Relaxed structures from a DFT study of MoO(OH) adsorbed on Si-terminated tetragonal MoSi2(112)

They can include metastable forms and reference structures, such as a clean host or a free molecule. Learned potentials proposed many of the starting structures, and made any amorphous part.

A slab (HMo25O2Si60, net moment 0.2 μB), relaxed in rev-vdW-DF2 with the first 48 atoms held:
88
Lattice="12.8556 0 0 -3.222 9.6417 0 0 0 25" pbc="T T F"
Si 3.178 3.18 6
Si 9.606 3.18 6
Si -0.039 6.394 6
Si 6.389 6.394 6
Si 3.172 9.608 6
Si 9.6 9.608 6
Si 5.609 2.397 6.673
Si 12.036 2.397 6.673
Si 2.392 5.611 6.673
Si 8.82 5.611 6.673
Si -0.825 8.825 6.673
Si 5.603 8.825 6.673
Mo 1.581 1.583 7.321
Mo 8.009 1.583 7.321
Mo 4.793 4.797 7.321
Mo 11.22 4.797 7.321
Mo 1.576 8.011 7.321
Mo 8.004 8.011 7.321
Si 3.982 0.769 7.968
Si 10.41 0.769 7.968
Si 0.765 3.983 7.968
Si 7.193 3.983 7.968
Si 3.977 7.197 7.968
Si 10.404 7.197 7.968
Si 3.196 3.199 8.641
Si 9.624 3.199 8.641
Si -0.02 6.413 8.641
Si 6.407 6.413 8.641
Si 3.191 9.627 8.641
Si 9.619 9.627 8.641
Mo 5.597 2.385 9.289
Mo 12.024 2.385 9.289
Mo 2.38 5.599 9.289
Mo 8.808 5.599 9.289
Mo -0.836 8.813 9.289
Mo 5.591 8.813 9.289
Si 1.57 1.571 9.937
Si 7.997 1.571 9.937
Si 4.781 4.785 9.937
Si 11.209 4.785 9.937
Si 1.564 7.999 9.937
Si 7.992 7.999 9.937
Si 4 0.787 10.609
Si 10.428 0.787 10.609
Si 0.784 4.001 10.609
Si 7.212 4.001 10.609
Si 3.995 7.215 10.609
Si 10.423 7.215 10.609
Mo 9.618 3.19 11.239
Mo 3.196 3.183 11.252
Mo -0.027 6.406 11.297
Mo 6.407 6.4 11.255
Mo 3.181 9.619 11.255
Mo 9.615 9.63 11.287
Si 5.608 2.412 11.847
Si 2.404 5.6 11.848
Si 5.599 8.834 11.841
Si 12.03 2.392 11.858
Si 8.816 5.611 11.903
Si -0.837 8.829 11.852
Si 11.228 4.792 12.536
Si 8.022 1.559 12.718
Si 1.592 8.012 12.697
Si 8.02 7.961 12.748
Si 1.58 1.581 12.758
Si 4.794 4.772 12.76
Mo 4.023 0.815 13.171
Mo 10.443 0.793 13.163
Mo 0.793 4 13.158
Mo 7.247 4.021 13.18
Mo -2.405 7.212 13.203
Mo 4.014 7.234 13.158
Si 9.672 3.159 13.82
Si 6.41 6.332 13.842
Si 3.197 3.174 13.859
Si 9.615 9.53 13.879
Si 3.214 9.558 13.854
Si -0.036 6.367 13.998
Si 5.876 2.287 14.312
Si 2.496 5.614 14.31
Si 5.874 8.688 14.301
Si -0.653 8.791 14.297
Si -0.594 2.205 14.474
Si 9.064 5.487 14.62
Mo -1.413 4.572 14.979
O -0.864 2.941 15.962
O 8.61 5.722 16.224
H 7.802 5.258 16.504

A slab (HMo25O2Si60), relaxed in rev-vdW-DF2 with the first 48 atoms held:
88
Lattice="12.8556 0 0 -3.222 9.6417 0 0 0 25" pbc="T T F"
Si 3.178 3.18 6
Si 9.606 3.18 6
Si -0.039 6.394 6
Si 6.389 6.394 6
Si 3.172 9.608 6
Si 9.6 9.608 6
Si 5.609 2.397 6.673
Si 12.036 2.397 6.673
Si 2.392 5.611 6.673
Si 8.82 5.611 6.673
Si -0.825 8.825 6.673
Si 5.603 8.825 6.673
Mo 1.581 1.583 7.321
Mo 8.009 1.583 7.321
Mo 4.793 4.797 7.321
Mo 11.22 4.797 7.321
Mo 1.576 8.011 7.321
Mo 8.004 8.011 7.321
Si 3.982 0.769 7.968
Si 10.41 0.769 7.968
Si 0.765 3.983 7.968
Si 7.193 3.983 7.968
Si 3.977 7.197 7.968
Si 10.404 7.197 7.968
Si 3.196 3.199 8.641
Si 9.624 3.199 8.641
Si -0.02 6.413 8.641
Si 6.407 6.413 8.641
Si 3.191 9.627 8.641
Si 9.619 9.627 8.641
Mo 5.597 2.385 9.289
Mo 12.024 2.385 9.289
Mo 2.38 5.599 9.289
Mo 8.808 5.599 9.289
Mo -0.836 8.813 9.289
Mo 5.591 8.813 9.289
Si 1.57 1.571 9.937
Si 7.997 1.571 9.937
Si 4.781 4.785 9.937
Si 11.209 4.785 9.937
Si 1.564 7.999 9.937
Si 7.992 7.999 9.937
Si 4 0.787 10.609
Si 10.428 0.787 10.609
Si 0.784 4.001 10.609
Si 7.212 4.001 10.609
Si 3.995 7.215 10.609
Si 10.423 7.215 10.609
Mo 9.61 9.615 11.245
Mo 3.186 3.189 11.309
Mo 9.624 3.19 11.275
Mo -0.026 6.421 11.283
Mo 6.393 6.402 11.261
Mo 3.194 9.608 11.255
Si 5.617 2.389 11.849
Si 12.042 2.394 11.845
Si 2.382 5.626 11.842
Si 8.816 5.614 11.845
Si 5.598 8.837 11.844
Si -0.83 8.831 11.856
Si 1.595 1.557 12.573
Si 4.814 4.796 12.683
Si 11.229 4.774 12.729
Si 8.006 7.989 12.711
Si 8.011 1.566 12.763
Si 1.581 8.007 12.752
Mo 4.027 0.792 13.151
Mo 10.452 0.805 13.183
Mo 0.803 3.998 13.165
Mo 7.224 4.023 13.172
Mo 4.017 7.235 13.178
Mo 10.434 7.22 13.161
Si 9.633 9.583 13.826
Si 9.627 3.158 13.874
Si -0.01 6.319 13.879
Si 6.424 6.355 13.859
Si 3.202 9.595 13.858
Si 3.142 3.086 14.02
Si 5.734 2.365 14.313
Si 2.59 5.521 14.28
Si 9.008 5.555 14.321
Si 5.841 8.727 14.315
Si -0.687 2.331 14.418
Si -0.587 8.653 14.418
Mo 1.595 1.417 15.081
O -0.913 9.409 15.882
O -0.166 2.316 16.14
H -0.085 3.196 16.553

A slab (HMo25O2Si60), relaxed in rev-vdW-DF2 with the first 48 atoms held:
88
Lattice="12.8556 0 0 -3.222 9.6417 0 0 0 25" pbc="T T F"
Si 3.178 3.18 6
Si 9.606 3.18 6
Si -0.039 6.394 6
Si 6.389 6.394 6
Si 3.172 9.608 6
Si 9.6 9.608 6
Si 5.609 2.397 6.673
Si 12.036 2.397 6.673
Si 2.392 5.611 6.673
Si 8.82 5.611 6.673
Si -0.825 8.825 6.673
Si 5.603 8.825 6.673
Mo 1.581 1.583 7.321
Mo 8.009 1.583 7.321
Mo 4.793 4.797 7.321
Mo 11.22 4.797 7.321
Mo 1.576 8.011 7.321
Mo 8.004 8.011 7.321
Si 3.982 0.769 7.968
Si 10.41 0.769 7.968
Si 0.765 3.983 7.968
Si 7.193 3.983 7.968
Si 3.977 7.197 7.968
Si 10.404 7.197 7.968
Si 3.196 3.199 8.641
Si 9.624 3.199 8.641
Si -0.02 6.413 8.641
Si 6.407 6.413 8.641
Si 3.191 9.627 8.641
Si 9.619 9.627 8.641
Mo 5.597 2.385 9.289
Mo 12.024 2.385 9.289
Mo 2.38 5.599 9.289
Mo 8.808 5.599 9.289
Mo -0.836 8.813 9.289
Mo 5.591 8.813 9.289
Si 1.57 1.571 9.937
Si 7.997 1.571 9.937
Si 4.781 4.785 9.937
Si 11.209 4.785 9.937
Si 1.564 7.999 9.937
Si 7.992 7.999 9.937
Si 4 0.787 10.609
Si 10.428 0.787 10.609
Si 0.784 4.001 10.609
Si 7.212 4.001 10.609
Si 3.995 7.215 10.609
Si 10.423 7.215 10.609
Mo 6.399 6.401 11.244
Mo 3.184 3.188 11.261
Mo 9.618 3.21 11.286
Mo -0.019 6.393 11.255
Mo 3.192 9.615 11.278
Mo 9.609 9.616 11.303
Si 5.605 2.399 11.845
Si 12.021 2.408 11.843
Si 2.387 5.624 11.843
Si 8.806 5.619 11.857
Si -0.819 8.811 11.853
Si 5.613 8.821 11.858
Si 8.002 7.984 12.599
Si 1.609 1.58 12.678
Si 8.021 1.564 12.712
Si 4.797 4.768 12.697
Si 11.235 4.792 12.748
Si 1.581 7.993 12.766
Mo 4.017 0.805 13.173
Mo 10.443 0.798 13.162
Mo 0.811 4.024 13.177
Mo 7.223 4.01 13.158
Mo 4.04 7.227 13.179
Mo 10.434 7.222 13.16
Si 3.217 3.13 13.864
Si 9.638 3.104 13.886
Si 6.398 6.334 13.863
Si -0.006 6.386 13.86
Si 3.209 9.587 13.871
Si 9.587 9.527 13.988
Si -0.567 2.281 14.283
Si 5.819 2.323 14.319
Si 2.655 5.49 14.309
Si -0.711 8.797 14.326
Si 9.106 5.409 14.4
Si 5.77 8.757 14.354
Mo 8.054 7.944 15.203
O 8.708 6.185 15.816
O 7.924 9.036 16.751
H 10.727 0.256 16.915

A slab (HMo25O2Si60), relaxed in rev-vdW-DF2 with the first 48 atoms held:
88
Lattice="12.8556 0 0 -3.222 9.6417 0 0 0 25" pbc="T T F"
Si 3.178 3.18 6
Si 9.606 3.18 6
Si -0.039 6.394 6
Si 6.389 6.394 6
Si 3.172 9.608 6
Si 9.6 9.608 6
Si 5.609 2.397 6.673
Si 12.036 2.397 6.673
Si 2.392 5.611 6.673
Si 8.82 5.611 6.673
Si -0.825 8.825 6.673
Si 5.603 8.825 6.673
Mo 1.581 1.583 7.321
Mo 8.009 1.583 7.321
Mo 4.793 4.797 7.321
Mo 11.22 4.797 7.321
Mo 1.576 8.011 7.321
Mo 8.004 8.011 7.321
Si 3.982 0.769 7.968
Si 10.41 0.769 7.968
Si 0.765 3.983 7.968
Si 7.193 3.983 7.968
Si 3.977 7.197 7.968
Si 10.404 7.197 7.968
Si 3.196 3.199 8.641
Si 9.624 3.199 8.641
Si -0.02 6.413 8.641
Si 6.407 6.413 8.641
Si 3.191 9.627 8.641
Si 9.619 9.627 8.641
Mo 5.597 2.385 9.289
Mo 12.024 2.385 9.289
Mo 2.38 5.599 9.289
Mo 8.808 5.599 9.289
Mo -0.836 8.813 9.289
Mo 5.591 8.813 9.289
Si 1.57 1.571 9.937
Si 7.997 1.571 9.937
Si 4.781 4.785 9.937
Si 11.209 4.785 9.937
Si 1.564 7.999 9.937
Si 7.992 7.999 9.937
Si 4 0.787 10.609
Si 10.428 0.787 10.609
Si 0.784 4.001 10.609
Si 7.212 4.001 10.609
Si 3.995 7.215 10.609
Si 10.423 7.215 10.609
Mo 3.187 3.189 11.244
Mo 9.624 3.189 11.258
Mo -0.021 6.414 11.291
Mo 6.396 6.402 11.305
Mo 3.174 9.633 11.271
Mo 9.606 9.616 11.263
Si 12.037 2.394 11.845
Si 8.825 5.596 11.845
Si -0.814 8.822 11.846
Si 5.609 2.404 11.859
Si 2.4 5.596 11.856
Si 5.592 8.83 11.853
Si 4.768 4.795 12.599
Si 1.552 1.589 12.693
Si 7.999 1.594 12.733
Si 11.198 4.797 12.737
Si 8.001 8.031 12.686
Si 1.575 8.03 12.755
Mo 4.02 0.824 13.182
Mo 10.443 0.812 13.172
Mo 0.799 4.006 13.157
Mo 7.227 4.016 13.156
Mo -2.42 7.245 13.179
Mo 4.002 7.219 13.158
Si 12.765 0.004 13.864
Si 3.129 3.183 13.86
Si 9.57 3.215 13.867
Si -0.106 6.429 13.883
Si 3.196 9.636 13.864
Si 6.325 6.375 13.992
Si 11.971 2.601 14.322
Si 8.749 5.802 14.297
Si 5.623 8.894 14.323
Si -0.957 9.114 14.308
Si 5.559 2.545 14.355
Si 2.2 5.88 14.399
Mo 4.742 4.839 15.201
O 2.979 5.485 15.813
O 5.833 4.713 16.751
H 6.699 4.304 16.918
